Relaxed surfaces of RhZnF7 (Imma)

Miller indices refer to the conventional cell with roughly a = 7.2 Å, b = 11.0 Å, c = 6.6 Å. A slab's termination, or an adsorbate's site, needn't be the most stable one. Unless it was free, the lattice is the bulk crystal's, which may come from another functional.

A (001) slab (56 F, 8 Rh and 8 Zn atoms, net moment 16 μB), relaxed in r2SCAN with the first 46 atoms held:
72
Lattice="7.1927 0 0 0 11.195 0 0 0 30.9144" pbc="T T F"
F 2.244 6.922 11.994
F 4.949 6.922 11.994
F 2.244 9.87 11.994
F 4.949 9.87 11.994
Rh 3.596 0 12.208
Rh 3.596 5.598 12.208
F 2.244 1.325 12.422
F 4.949 1.325 12.422
F 2.244 4.273 12.422
F 4.949 4.273 12.422
F 0 2.799 13.23
F 0 5.895 13.669
F 0 10.898 13.669
Zn 1.798 2.799 13.833
Zn 5.395 2.799 13.833
F 3.596 5.895 13.996
F 3.596 10.898 13.996
F 3.596 2.799 14.435
F 1.352 1.325 15.243
F 5.84 1.325 15.243
F 1.352 4.273 15.243
F 5.84 4.273 15.243
Rh 0 0 15.457
Rh 0 5.598 15.457
F 1.352 6.922 15.671
F 5.84 6.922 15.671
F 1.352 9.87 15.671
F 5.84 9.87 15.671
F 3.596 8.396 16.48
F 3.596 0.297 16.918
F 3.596 5.3 16.918
Zn 1.798 8.396 17.082
Zn 5.395 8.396 17.082
F 0 0.297 17.246
F 0 5.3 17.246
F 0 8.396 17.684
F 2.244 6.922 18.493
F 4.949 6.922 18.493
F 2.244 9.87 18.493
F 4.949 9.87 18.493
Rh 3.596 0 18.707
Rh 3.596 5.598 18.707
F 2.244 1.325 18.92
F 4.949 1.325 18.92
F 2.244 4.273 18.92
F 4.949 4.273 18.92
F 0 10.61 7.093
F 1.303 1.073 8.682
F 5.889 1.073 8.682
Rh 0 10.99 8.868
F 1.38 9.642 9.096
F 5.813 9.642 9.096
F 3.596 8.202 9.978
F 3.596 0.259 10.411
F 3.596 5.306 10.415
Zn 1.83 8.44 10.64
Zn 5.363 8.44 10.64
F 0 11.173 10.688
F 0 7.996 10.853
F 0 2.399 20.062
F 0 5.575 20.226
Zn 1.83 2.842 20.275
Zn 5.363 2.842 20.275
F 3.596 5.856 20.504
F 3.596 10.903 20.499
F 3.596 2.605 20.937
F 1.38 4.045 21.818
F 5.813 4.045 21.818
Rh 0 5.392 22.046
F 1.303 6.67 22.233
F 5.889 6.67 22.233
F 0 5.013 23.821

A (001) slab (56 F, 8 Rh and 8 Zn atoms, net moment 16 μB), relaxed in r2SCAN with the first 46 atoms held:
72
Lattice="7.1927 0 0 0 11.195 0 0 0 30.9144" pbc="T T F"
F 2.244 6.922 11.994
F 4.949 6.922 11.994
F 2.244 9.87 11.994
F 4.949 9.87 11.994
Rh 3.596 0 12.208
Rh 3.596 5.598 12.208
F 2.244 1.325 12.422
F 4.949 1.325 12.422
F 2.244 4.273 12.422
F 4.949 4.273 12.422
F 0 2.799 13.23
F 0 5.895 13.669
F 0 10.898 13.669
Zn 1.798 2.799 13.833
Zn 5.395 2.799 13.833
F 3.596 5.895 13.996
F 3.596 10.898 13.996
F 3.596 2.799 14.435
F 1.352 1.325 15.243
F 5.84 1.325 15.243
F 1.352 4.273 15.243
F 5.84 4.273 15.243
Rh 0 0 15.457
Rh 0 5.598 15.457
F 1.352 6.922 15.671
F 5.84 6.922 15.671
F 1.352 9.87 15.671
F 5.84 9.87 15.671
F 3.596 8.396 16.48
F 3.596 0.297 16.918
F 3.596 5.3 16.918
Zn 1.798 8.396 17.082
Zn 5.395 8.396 17.082
F 0 0.297 17.246
F 0 5.3 17.246
F 0 8.396 17.684
F 2.244 6.922 18.493
F 4.949 6.922 18.493
F 2.244 9.87 18.493
F 4.949 9.87 18.493
Rh 3.596 0 18.707
Rh 3.596 5.598 18.707
F 2.244 1.325 18.92
F 4.949 1.325 18.92
F 2.244 4.273 18.92
F 4.949 4.273 18.92
F 0 10.537 7.059
F 1.302 1.034 8.603
F 5.891 1.034 8.603
Rh 0 10.958 8.825
F 1.376 9.619 9.084
F 5.817 9.619 9.084
F 3.596 8.21 9.976
F 3.596 0.259 10.409
F 3.596 5.308 10.413
F 0 11.186 10.64
Zn 1.834 8.434 10.651
Zn 5.359 8.434 10.651
F 0 8.005 10.853
F 0 2.407 20.062
Zn 1.834 2.836 20.264
Zn 5.359 2.836 20.264
F 0 5.589 20.275
F 3.596 5.857 20.505
F 3.596 10.906 20.502
F 3.596 2.612 20.939
F 1.376 4.021 21.831
F 5.817 4.021 21.831
Rh 0 5.36 22.089
F 1.302 6.631 22.311
F 5.891 6.631 22.311
F 0 4.94 23.856

A (031) slab (56 F, 8 Rh and 8 Zn atoms, net moment 16 μB), relaxed in r2SCAN with the first 29 atoms held:
72
Lattice="7.1927 0 0 -3.5963 11.2409 0 0 0 28.07" pbc="T T F"
Rh 3.596 11.18 11.555
F -1.352 7.888 11.917
F 1.352 7.888 11.917
F 0 10.061 12.54
F 1.352 0.784 12.597
F 5.84 0.784 12.597
F 3.596 9.777 12.703
F 0 3.264 12.873
Zn 1.798 2.742 13.173
Zn 5.395 2.742 13.173
Rh 0 8.362 13.173
F 3.596 2.219 13.472
F 3.596 6.947 13.642
F 2.244 4.699 13.748
F 4.949 4.699 13.748
F 0 6.663 13.805
F -1.352 8.836 14.428
F 1.352 8.836 14.428
Rh 3.596 5.544 14.791
F 1.352 2.252 15.154
F 5.84 2.252 15.154
F 0 4.425 15.776
F 2.244 6.389 15.833
F 4.949 6.389 15.833
F 3.596 4.141 15.939
F 3.596 8.869 16.109
Rh 0 2.726 16.409
Zn -1.798 8.347 16.409
Zn 1.798 8.347 16.409
F -0.008 7.098 7.193
F -1.305 4.818 7.322
F 1.3 4.821 7.316
Rh -0.002 5.648 8.304
F 2.291 2.373 8.714
F 4.9 2.372 8.715
F -1.372 6.534 9.346
F 1.371 6.537 9.34
F 3.596 4.541 9.401
F 0.003 4.324 9.548
F 0 8.968 9.534
F 3.596 8.116 9.693
Rh 3.596 2.8 9.929
Zn -1.752 8.398 10.002
Zn 1.752 8.399 10.002
F 0 1.328 10.392
F -2.226 10.325 10.522
F 2.226 10.325 10.523
F 3.595 1.099 10.591
F 2.246 3.245 11.211
F 4.946 3.244 11.211
F 0 7.819 16.659
F -1.347 10.25 17.11
F 1.344 10.252 17.108
F 0.002 1.067 17.209
F 3.595 1.311 17.502
F 1.39 3.227 17.679
F 5.8 3.227 17.678
F -2.24 7.72 18.339
F 2.237 7.722 18.339
Rh 0 10.866 18.298
F 3.596 9.817 19.093
F -0.001 9.314 19.243
Zn 1.82 2.264 19.314
Zn 5.37 2.264 19.311
F 2.21 0.355 19.459
F 4.984 0.356 19.458
Rh 3.595 8.078 19.643
F 3.594 2.82 19.815
F -0.001 2.355 19.949
F 3.594 6.299 20.056
F -2.292 8.421 20.889
F 2.29 8.424 20.889

A (031) slab (56 F, 8 Rh and 8 Zn atoms, net moment 16 μB), relaxed in r2SCAN with the first 29 atoms held:
72
Lattice="7.1927 0 0 -3.5963 11.2409 0 0 0 28.07" pbc="T T F"
Rh 3.596 11.18 11.555
F -1.352 7.888 11.917
F 1.352 7.888 11.917
F 0 10.061 12.54
F 1.352 0.784 12.597
F 5.84 0.784 12.597
F 3.596 9.777 12.703
F 0 3.264 12.873
Zn 1.798 2.742 13.173
Zn 5.395 2.742 13.173
Rh 0 8.362 13.173
F 3.596 2.219 13.472
F 3.596 6.947 13.642
F 2.244 4.699 13.748
F 4.949 4.699 13.748
F 0 6.663 13.805
F -1.352 8.836 14.428
F 1.352 8.836 14.428
Rh 3.596 5.544 14.791
F 1.352 2.252 15.154
F 5.84 2.252 15.154
F 0 4.425 15.776
F 2.244 6.389 15.833
F 4.949 6.389 15.833
F 3.596 4.141 15.939
F 3.596 8.869 16.109
Rh 0 2.726 16.409
Zn -1.798 8.347 16.409
Zn 1.798 8.347 16.409
F 0.001 7.103 7.19
F -1.303 4.827 7.314
F 1.303 4.826 7.315
Rh 0 5.653 8.301
F 2.293 2.389 8.709
F 4.9 2.389 8.709
F -1.369 6.536 9.339
F 1.368 6.536 9.34
F 3.596 4.554 9.403
F -0.001 4.324 9.54
F 0 8.962 9.53
F 3.596 8.111 9.694
Rh 3.596 2.81 9.926
Zn -1.754 8.403 10.009
Zn 1.753 8.403 10.009
F 0 1.33 10.391
F -2.226 10.327 10.519
F 2.225 10.327 10.52
F 3.597 1.107 10.58
F 2.248 3.25 11.208
F 4.944 3.251 11.209
F 0 7.824 16.671
F -1.348 10.246 17.12
F 1.348 10.248 17.125
F 0.002 1.067 17.21
F 3.599 1.308 17.497
F 1.39 3.229 17.679
F 5.802 3.23 17.68
F -2.244 7.699 18.338
F 2.238 7.706 18.34
Rh 0 10.869 18.304
F 3.6 9.762 19.192
Zn 1.818 2.274 19.317
Zn 5.37 2.269 19.312
F -0.007 9.324 19.261
F 2.207 0.364 19.457
F 4.985 0.362 19.464
Rh 3.596 7.997 19.656
F 3.594 2.823 19.814
F -0.001 2.362 19.953
F 3.591 6.2 19.984
F -2.292 8.275 20.919
F 2.294 8.281 20.921

A (010) slab (28 F, 4 Rh and 4 Zn atoms, net moment 8 μB), relaxed in r2SCAN with the first 14 atoms held:
36
Lattice="6.4988 0 0 0 7.1927 0 0 0 28.1842" pbc="T T F"
F 6.285 1.352 12.768
F 3.463 2.244 12.768
F 3.463 4.949 12.768
F 6.285 5.84 12.768
F 1.788 0 13.795
F 1.461 3.596 13.795
Rh 0 0 14.092
Rh 3.249 3.596 14.092
F 4.71 0 14.389
F 5.038 3.596 14.389
F 0.214 1.352 15.417
F 3.036 2.244 15.417
F 3.036 4.949 15.417
F 0.214 5.84 15.417
F 0.384 1.303 7.334
F 0.384 5.89 7.334
F 4.77 0 8.205
Rh 0.055 0 8.578
F 1.79 0 9.133
F 6.21 1.378 9.894
F 6.21 5.815 9.894
F 4.981 3.596 10.949
F 4.161 0 11.228
Zn 4.887 1.752 11.369
Zn 4.887 5.44 11.369
Zn 1.637 1.844 16.815
Zn 1.637 5.349 16.815
F 0.911 3.596 16.956
F 1.732 0 17.236
F 2.961 2.218 18.29
F 2.961 4.974 18.29
F 5.04 3.596 19.051
Rh 3.304 3.596 19.606
F 1.52 3.596 19.979
F 3.634 2.293 20.85
F 3.634 4.899 20.85

A (031) slab (56 F, 8 Rh and 8 Zn atoms, net moment 16 μB), relaxed in r2SCAN with the first 31 atoms held:
72
Lattice="7.1927 0 0 -3.5963 11.2409 0 0 0 28.8394" pbc="T T F"
Zn 1.798 2.772 11.661
Zn 5.395 2.772 11.661
Rh 3.596 8.393 11.661
F 0 2.25 11.961
F 0 6.978 12.131
F -1.352 4.73 12.237
F 1.352 4.73 12.237
F 3.596 6.693 12.294
F -2.244 8.867 12.916
F 2.244 8.867 12.916
Rh 0 5.575 13.279
F 2.244 2.283 13.642
F 4.949 2.283 13.642
F 3.596 4.456 14.265
F -1.352 6.42 14.322
F 1.352 6.42 14.322
F 0 4.172 14.428
F 0 8.899 14.598
Rh 3.596 2.757 14.897
Zn -1.798 8.377 14.897
Zn 1.798 8.377 14.897
F 3.596 7.855 15.197
F 0 1.342 15.367
F 3.596 1.058 15.53
F -2.244 10.335 15.473
F 2.244 10.335 15.473
F 2.244 3.231 16.153
F 4.949 3.231 16.153
Rh 3.596 11.18 16.515
F -1.352 7.888 16.878
F 1.352 7.888 16.878
F 1.302 2.377 7.219
F 5.891 2.378 7.219
F 0.001 4.551 7.865
Rh 0 2.82 8.423
F 3.597 1.425 8.964
F 0 1.132 9.113
F -1.302 10.399 9.056
F 1.303 10.398 9.056
F 1.345 3.287 9.695
F 5.849 3.288 9.696
Rh 0 11.203 10.055
F -2.292 7.966 10.45
F 2.292 7.966 10.45
F 2.256 0.814 11.113
F 4.936 0.814 11.114
F 3.596 10.129 11.113
F 0 9.831 11.251
F 3.596 3.295 11.392
F 0.016 10.133 17.386
F 1.367 0.786 17.565
F 5.825 0.771 17.573
F 3.596 9.779 17.676
Zn 5.371 2.683 18.037
Zn 1.869 2.711 18.051
Rh -0.015 8.456 18.086
F 0.02 3.028 18.323
F 3.619 2.109 18.506
F 2.35 4.551 18.707
F -0.036 6.809 18.944
F 5.068 4.404 19.095
F 3.922 6.817 19.21
F -1.406 8.986 19.351
F 1.364 8.96 19.358
Rh 3.607 5.148 20.052
Zn -1.96 7.744 20.768
F 3.315 3.59 20.978
F 2.119 5.972 20.979
Zn 1.678 7.88 20.962
F 4.886 5.876 21.346
F 3.474 8.392 21.389
F -0.14 7.908 21.544

A (110) slab (28 F, 4 Rh and 4 Zn atoms, net moment 8 μB), relaxed in r2SCAN with the first 15 atoms held:
36
Lattice="6.4988 0 0 3.2494 6.6533 0 0 0 27.1245" pbc="T T F"
F 3.463 3.987 11.628
F 5.038 6.082 11.889
Zn 4.874 2.505 12.049
Rh 3.249 5.832 12.049
F 7.96 5.582 12.21
F 6.285 1.024 12.471
F 3.463 1.506 13.221
F 5.476 3.477 13.562
F 3.463 5.448 13.903
F 6.285 5.93 14.653
F 1.461 1.373 14.914
Rh 3.249 1.123 15.075
Zn 4.874 4.449 15.075
F 5.038 0.872 15.236
F 3.463 2.968 15.497
F 6.685 4.328 7.269
F 8.192 6.583 7.407
F 6.296 2.072 8.611
F 4.676 4.107 8.925
Rh 6.483 3.905 9.032
Zn 4.876 0.55 9.077
F 8.278 3.677 9.232
F 6.665 5.723 9.517
F 3.044 6.224 10.19
F 4.246 1.54 10.521
F 6.281 3.464 10.887
F 3.964 5.48 16.449
F 6.109 3.638 16.486
F 3.028 0.75 16.975
Zn 4.653 6.643 17.702
F 6.908 1.552 18.198
F 7.957 4.041 18.298
F 4.533 2.775 18.417
Rh 6.247 3.406 18.412
F 5.583 5.21 18.731
F 6.395 3.18 20.236

A (001) slab (84 F, 12 Rh and 12 Zn atoms, net moment 24 μB), relaxed in r2SCAN with the first 34 atoms held:
108
Lattice="7.1927 0 0 0 11.195 0 0 0 37.4132" pbc="T T F"
F 1.352 6.922 15.671
F 5.84 6.922 15.671
F 1.352 9.87 15.671
F 5.84 9.87 15.671
F 3.596 8.396 16.48
F 3.596 0.297 16.918
F 3.596 5.3 16.918
Zn 1.798 8.396 17.082
Zn 5.395 8.396 17.082
F 0 0.297 17.246
F 0 5.3 17.246
F 0 8.396 17.684
F 2.244 6.922 18.493
F 4.949 6.922 18.493
F 2.244 9.87 18.493
F 4.949 9.87 18.493
Rh 3.596 0 18.707
Rh 3.596 5.598 18.707
F 2.244 1.325 18.92
F 4.949 1.325 18.92
F 2.244 4.273 18.92
F 4.949 4.273 18.92
F 0 2.799 19.729
F 0 5.895 20.168
F 0 10.898 20.168
Zn 1.798 2.799 20.331
Zn 5.395 2.799 20.331
F 3.596 5.895 20.495
F 3.596 10.898 20.495
F 3.596 2.799 20.933
F 1.352 1.325 21.742
F 5.84 1.325 21.742
F 1.352 4.273 21.742
F 5.84 4.273 21.742
F 0 10.713 7.153
F 1.302 1.134 8.777
F 5.891 1.134 8.777
Rh 0 11.049 8.938
F 1.375 9.702 9.134
F 5.818 9.702 9.134
F 3.596 8.252 9.98
F 3.596 5.253 10.378
F 3.596 0.16 10.456
Zn 1.835 8.461 10.666
Zn 5.358 8.461 10.666
F 0 -0.001 10.761
F 0 8.025 10.836
F 2.226 6.882 11.93
F 4.967 6.882 11.93
F 2.236 9.811 12.092
F 4.956 9.811 12.092
Rh 3.596 5.568 12.167
Rh 3.596 11.166 12.264
F 2.252 1.3 12.425
F 4.94 1.3 12.425
F 2.241 4.253 12.4
F 4.951 4.253 12.4
F 0 2.787 13.227
F 0 5.898 13.667
F 0 10.897 13.668
Zn 1.794 2.796 13.833
Zn 5.399 2.796 13.833
F 3.596 5.904 13.949
F 3.596 10.912 14.06
F 3.596 2.798 14.412
F 1.352 1.326 15.24
F 5.84 1.326 15.24
F 1.353 4.272 15.234
F 5.84 4.272 15.234
Rh 0 0.001 15.458
Rh 0 5.597 15.457
Rh 0 0 21.956
Rh 0 5.598 21.955
F 1.352 6.924 22.173
F 5.84 6.924 22.173
F 1.353 9.87 22.179
F 5.84 9.87 22.179
F 3.596 8.396 23.002
F 3.596 5.314 23.354
F 3.596 0.306 23.464
Zn 1.794 8.394 23.58
Zn 5.399 8.394 23.58
F 0 0.3 23.747
F 0 5.3 23.745
F 0 8.384 24.186
F 2.252 6.898 24.988
F 4.94 6.898 24.988
F 2.241 9.85 25.013
F 4.951 9.85 25.013
Rh 3.596 5.569 25.149
Rh 3.596 11.166 25.246
F 2.236 4.214 25.321
F 4.956 4.214 25.321
F 2.226 1.285 25.483
F 4.967 1.285 25.483
F 0 2.427 26.577
Zn 1.835 2.864 26.747
Zn 5.358 2.864 26.747
F 0 5.596 26.653
F 3.596 5.757 26.957
F 3.596 10.851 27.035
F 3.596 2.654 27.433
F 1.375 4.104 28.279
F 5.818 4.104 28.279
Rh 0 5.451 28.476
F 1.302 6.732 28.637
F 5.891 6.732 28.637
F 0 5.115 30.26
